Relaxed structures: Fd-3m Si(111) on I41/a SrAu2O4(110)

7 cells of Si(111) on 2 of SrAu2O4(110), with [1-21] along [1-11]; the film is strained by +4.9% and −5.0% in the plane and +0.1% along its normal. The learned potential PET-MAD placed the film on the substrate, for up to three pairs of terminations. DFT then relaxed up to 6 Å on each side of the interface, with the rest of the substrate held and the rest of the film rigid, and the same atoms of each slab alone.

The interface (Au36H7O72Si112Sr18), relaxed in r2SCAN+rVV10:
245
Lattice="6.7145 0 0 -2.0689 13.2686 0 0 0 60.48" pbc="T T F"
Au 0.878 2.784 7.695
Au -0.156 9.419 7.695
O 2.273 1.51 8.014
O 1.238 8.145 8.014
O 5.891 2.565 8.44
O 4.857 9.199 8.44
Sr 5.562 6.555 8.845
Sr 4.528 13.19 8.845
O 4.19 0.117 9.076
O 3.156 6.751 9.076
O 4.472 4.502 9.497
O 3.438 11.136 9.497
Au 3.2 1.682 9.769
Au 2.604 4.982 9.804
Au 2.166 8.316 9.769
Au 1.57 11.617 9.804
O 0.694 5.542 10.281
O -0.34 12.176 10.281
O 2.1 3.187 10.536
O 1.065 9.821 10.536
Sr 6.158 3.355 10.851
Sr 5.124 9.99 10.851
O -0.01 0.774 11.204
O -1.044 7.408 11.204
O 4.2 1.76 11.505
O 3.166 8.395 11.505
Au 1.671 0.002 11.965
Au 5.03 0.007 12.006
Au 0.637 6.636 11.965
Au 3.995 6.641 12.006
O 4.813 4.882 12.526
O 3.778 11.516 12.526
O 2.309 5.877 12.779
O 1.274 12.511 12.779
Sr 2.825 3.318 13.026
Sr 1.791 9.952 13.026
O 0.241 3.437 13.368
O -0.793 10.071 13.368
O 1.606 1.11 13.657
O 0.572 7.744 13.657
Au -0.259 1.659 14.165
Au -0.776 4.976 14.165
Au -1.293 8.293 14.165
Au -1.81 11.61 14.165
O 4.591 2.207 14.672
O 3.556 8.841 14.672
O 4.922 6.515 14.961
O 3.887 13.149 14.961
Sr 3.357 0 15.256
Sr 2.323 6.634 15.256
O 2.841 4.085 15.552
O 1.807 10.719 15.552
O 0.332 5.075 15.84
O -0.702 11.71 15.84
Au 1.161 3.317 16.348
Au 4.519 3.317 16.348
Au 0.127 9.952 16.348
Au 3.484 9.952 16.348
O 1.991 1.559 16.856
O 0.956 8.193 16.856
O 6.196 2.55 17.144
O 5.162 9.184 17.144
Sr 0 0 17.44
Sr -1.034 6.634 17.44
O 4.116 0.119 17.735
O 3.081 6.754 17.735
O 4.446 4.427 18.024
O 3.412 11.062 18.024
Au 3.099 1.659 18.531
Au 2.581 4.976 18.531
Au 2.064 8.293 18.531
Au 1.547 11.61 18.531
O 0.716 5.524 19.039
O -0.318 12.159 19.039
O 2.082 3.198 19.328
O 1.047 9.832 19.328
Sr -0.517 3.317 19.623
Sr -1.552 9.952 19.623
O 0.001 0.768 19.919
O -1.033 7.402 19.919
O 4.207 1.758 20.207
O 3.172 8.393 20.207
Au 1.679 0 20.715
Au 5.036 0 20.715
Au 0.644 6.634 20.715
Au 4.001 6.634 20.715
O 4.831 4.876 21.223
O 3.796 11.51 21.223
O 2.322 5.867 21.511
O 1.287 12.501 21.511
Sr 2.855 3.315 21.811
Sr 1.823 9.973 21.836
O 0.25 3.467 22.145
O -0.786 10.061 22.086
O 1.637 1.124 22.384
O 0.532 7.754 22.37
Au -1.763 11.624 22.835
Au -0.21 1.702 22.93
Au 5.904 4.959 22.929
Au 5.395 8.316 22.906
O 4.683 2.257 23.522
O 4.804 6.51 23.591
O 3.578 8.879 23.586
O 3.94 13.165 23.653
Sr 3.474 0.037 23.95
Sr 2.205 6.623 23.919
O 2.614 4.172 24.142
O 1.991 10.864 24.334
O -0.539 11.784 24.38
O 0.208 5.056 24.71
Au 0.277 10.059 25.005
Au 4.547 3.375 25.229
Au 3.655 10.095 25.169
Au 1.256 3.395 25.277
O 1.017 8.256 25.388
O 2.292 1.698 25.567
Sr 0.407 0.111 25.832
O -1.369 9.302 25.815
Sr 5.448 6.72 25.884
O 0.018 2.491 26.752
O 3.786 11.485 26.765
O 0.365 12.275 26.801
O 4.197 4.638 26.863
O 3.655 7.669 27.13
Au 3.53 1.71 27.3
Au 1.158 7.78 27.34
Si 0.691 12.937 28.203
Si 0.232 2.396 28.378
Si 3.903 4.365 28.447
Si 4.096 11.537 28.37
Si 0.521 5.96 28.71
Si 3.981 7.872 28.682
Si 0.809 9.686 28.876
Si 0.725 0.189 29.22
Si 4.765 2.327 29.218
Si 1.658 4.056 29.278
Si -1.471 9.739 29.317
Si 2.044 11.553 29.446
Si 5.081 6.031 29.55
Si 1.862 7.761 29.671
Si 0.914 0.222 31.611
Si 4.496 2.109 31.591
Si 1.372 3.988 31.643
Si -1.504 9.73 31.687
Si 4.869 5.896 31.832
Si 2.035 11.619 31.776
Si 1.65 7.804 31.952
Si 5.444 0.182 32.498
Si 2.277 2.024 32.461
Si 5.845 3.906 32.48
Si 2.631 5.798 32.54
Si -0.6 7.768 32.55
Si 3.007 9.663 32.537
Si -0.206 11.55 32.497
Si 5.455 0.133 34.864
Si 2.281 2.029 34.864
Si 5.822 3.924 34.864
Si 2.649 5.819 34.864
Si -0.524 7.715 34.864
Si 3.017 9.611 34.864
Si -0.156 11.506 34.864
Si 3.227 0.075 35.649
Si 0.053 1.97 35.649
Si 3.595 3.866 35.649
Si 0.422 5.761 35.649
Si 3.963 7.657 35.649
Si 0.79 9.552 35.649
Si 4.331 11.448 35.649
Si 3.216 0.133 38.001
Si 0.043 2.029 38.001
Si 3.584 3.924 38.001
Si 0.411 5.819 38.001
Si 3.953 7.715 38.001
Si 0.779 9.611 38.001
Si 4.321 11.506 38.001
Si 0.988 0.075 38.786
Si 4.53 1.97 38.786
Si 1.357 3.866 38.786
Si 4.898 5.761 38.786
Si 1.725 7.657 38.786
Si -1.448 9.552 38.786
Si 2.093 11.448 38.786
Si 0.978 0.133 41.139
Si 4.519 2.029 41.139
Si 1.346 3.924 41.139
Si 4.887 5.819 41.139
Si 1.714 7.715 41.139
Si -1.459 9.611 41.139
Si 2.082 11.506 41.139
Si 5.465 0.075 41.924
Si 2.292 1.97 41.924
Si 5.833 3.866 41.924
Si 2.66 5.761 41.924
Si -0.513 7.657 41.924
Si 3.028 9.552 41.924
Si -0.145 11.448 41.924
Si 5.455 0.133 44.277
Si 2.281 2.029 44.277
Si 5.822 3.924 44.277
Si 2.649 5.819 44.277
Si -0.524 7.715 44.277
Si 3.017 9.611 44.277
Si -0.156 11.506 44.277
Si 3.227 0.075 45.062
Si 0.053 1.97 45.062
Si 3.595 3.866 45.062
Si 0.422 5.761 45.062
Si 3.963 7.657 45.062
Si 0.79 9.552 45.062
Si 4.331 11.448 45.062
Si 3.233 0.04 47.408
Si 0.06 1.936 47.408
Si 3.602 3.831 47.408
Si 0.428 5.727 47.408
Si 3.97 7.622 47.408
Si 0.796 9.518 47.408
Si 4.338 11.413 47.408
Si 4.549 1.867 48.188
Si 1.376 3.763 48.188
Si 4.917 5.658 48.188
Si 1.744 7.553 48.188
Si -1.429 9.449 48.188
Si 2.112 11.345 48.188
Si -1.061 13.24 48.188
Si 4.553 1.859 50.536
Si 1.38 3.754 50.536
Si 4.921 5.65 50.536
Si 1.748 7.545 50.536
Si -1.425 9.441 50.536
Si 2.116 11.336 50.536
Si -1.057 13.232 50.536
Si 2.328 1.789 51.288
Si 5.87 3.684 51.288
Si 2.696 5.58 51.288
Si -0.477 7.475 51.288
Si 3.064 9.371 51.288
Si -0.109 11.266 51.288
Si 3.432 13.162 51.288
H 2.335 1.765 52.783
H 5.876 3.661 52.783
H 2.703 5.556 52.783
H -0.47 7.452 52.783
H 3.071 9.348 52.783
H -0.102 11.243 52.783
H 3.439 13.139 52.783

The strained slab of Fd-3m Si(111) alone (H7Si112), relaxed in r2SCAN+rVV10:
119
Lattice="6.7145 0 0 -2.0689 13.2686 0 0 0 38.4" pbc="T T F"
Si 3.168 0.406 7.206
Si -0.005 2.301 7.206
Si 3.536 4.197 7.206
Si 0.363 6.092 7.206
Si 3.904 7.988 7.206
Si 0.731 9.883 7.206
Si 4.272 11.779 7.206
Si 0.944 0.333 7.814
Si 4.485 2.229 7.814
Si 1.312 4.124 7.814
Si 4.853 6.02 7.814
Si 1.68 7.915 7.814
Si -1.494 9.811 7.814
Si 2.048 11.706 7.814
Si 0.982 0.21 10.188
Si 4.523 2.105 10.188
Si 1.35 4.001 10.188
Si 4.891 5.896 10.188
Si 1.718 7.792 10.188
Si -1.455 9.688 10.188
Si 2.086 11.583 10.188
Si 5.471 0.14 10.954
Si 2.298 2.036 10.954
Si 5.839 3.931 10.954
Si 2.666 5.827 10.954
Si -0.507 7.723 10.954
Si 3.034 9.618 10.954
Si -0.139 11.513 10.954
Si 5.47 0.143 13.315
Si 2.297 2.038 13.315
Si 5.838 3.934 13.315
Si 2.665 5.829 13.315
Si -0.508 7.725 13.315
Si 3.033 9.62 13.315
Si -0.14 11.516 13.315
Si 3.242 0.084 14.1
Si 0.069 1.98 14.1
Si 3.61 3.875 14.1
Si 0.437 5.771 14.1
Si 3.978 7.666 14.1
Si 0.805 9.562 14.1
Si 4.347 11.457 14.1
Si 3.232 0.143 16.452
Si 0.059 2.038 16.452
Si 3.6 3.934 16.452
Si 0.427 5.829 16.452
Si 3.968 7.725 16.452
Si 0.795 9.62 16.452
Si 4.336 11.516 16.452
Si 1.004 0.084 17.237
Si 4.545 1.98 17.237
Si 1.372 3.875 17.237
Si 4.914 5.771 17.237
Si 1.74 7.666 17.237
Si -1.433 9.562 17.237
Si 2.108 11.457 17.237
Si 0.994 0.143 19.59
Si 4.535 2.038 19.59
Si 1.362 3.934 19.59
Si 4.903 5.829 19.59
Si 1.73 7.725 19.59
Si -1.443 9.62 19.59
Si 2.098 11.516 19.59
Si 5.48 0.084 20.375
Si 2.307 1.98 20.375
Si 5.848 3.875 20.375
Si 2.675 5.771 20.375
Si -0.498 7.666 20.375
Si 3.043 9.562 20.375
Si -0.13 11.457 20.375
Si 5.47 0.143 22.728
Si 2.297 2.038 22.728
Si 5.838 3.934 22.728
Si 2.665 5.829 22.728
Si -0.508 7.725 22.728
Si 3.033 9.62 22.728
Si -0.14 11.516 22.728
Si 3.242 0.084 23.513
Si 0.069 1.98 23.513
Si 3.61 3.875 23.513
Si 0.437 5.771 23.513
Si 3.978 7.666 23.513
Si 0.805 9.562 23.513
Si 4.347 11.457 23.513
Si 3.249 0.05 25.859
Si 0.076 1.946 25.859
Si 3.617 3.841 25.859
Si 0.444 5.737 25.859
Si 3.985 7.632 25.859
Si 0.812 9.528 25.859
Si 4.353 11.423 25.859
Si 4.565 1.877 26.639
Si 1.391 3.772 26.639
Si 4.933 5.668 26.639
Si 1.76 7.563 26.639
Si -1.414 9.459 26.639
Si 2.128 11.354 26.639
Si -1.046 13.25 26.639
Si 4.569 1.868 28.987
Si 1.396 3.764 28.987
Si 4.937 5.659 28.987
Si 1.764 7.555 28.987
Si -1.409 9.45 28.987
Si 2.132 11.346 28.987
Si -1.041 13.241 28.987
Si 2.344 1.798 29.739
Si 5.885 3.694 29.739
Si 2.712 5.59 29.739
Si -0.461 7.485 29.739
Si 3.08 9.381 29.739
Si -0.093 11.276 29.739
Si 3.448 13.171 29.739
H 2.35 1.775 31.234
H 5.892 3.671 31.234
H 2.719 5.566 31.234
H -0.455 7.462 31.234
H 3.087 9.357 31.234
H -0.086 11.253 31.234
H 3.455 13.148 31.234
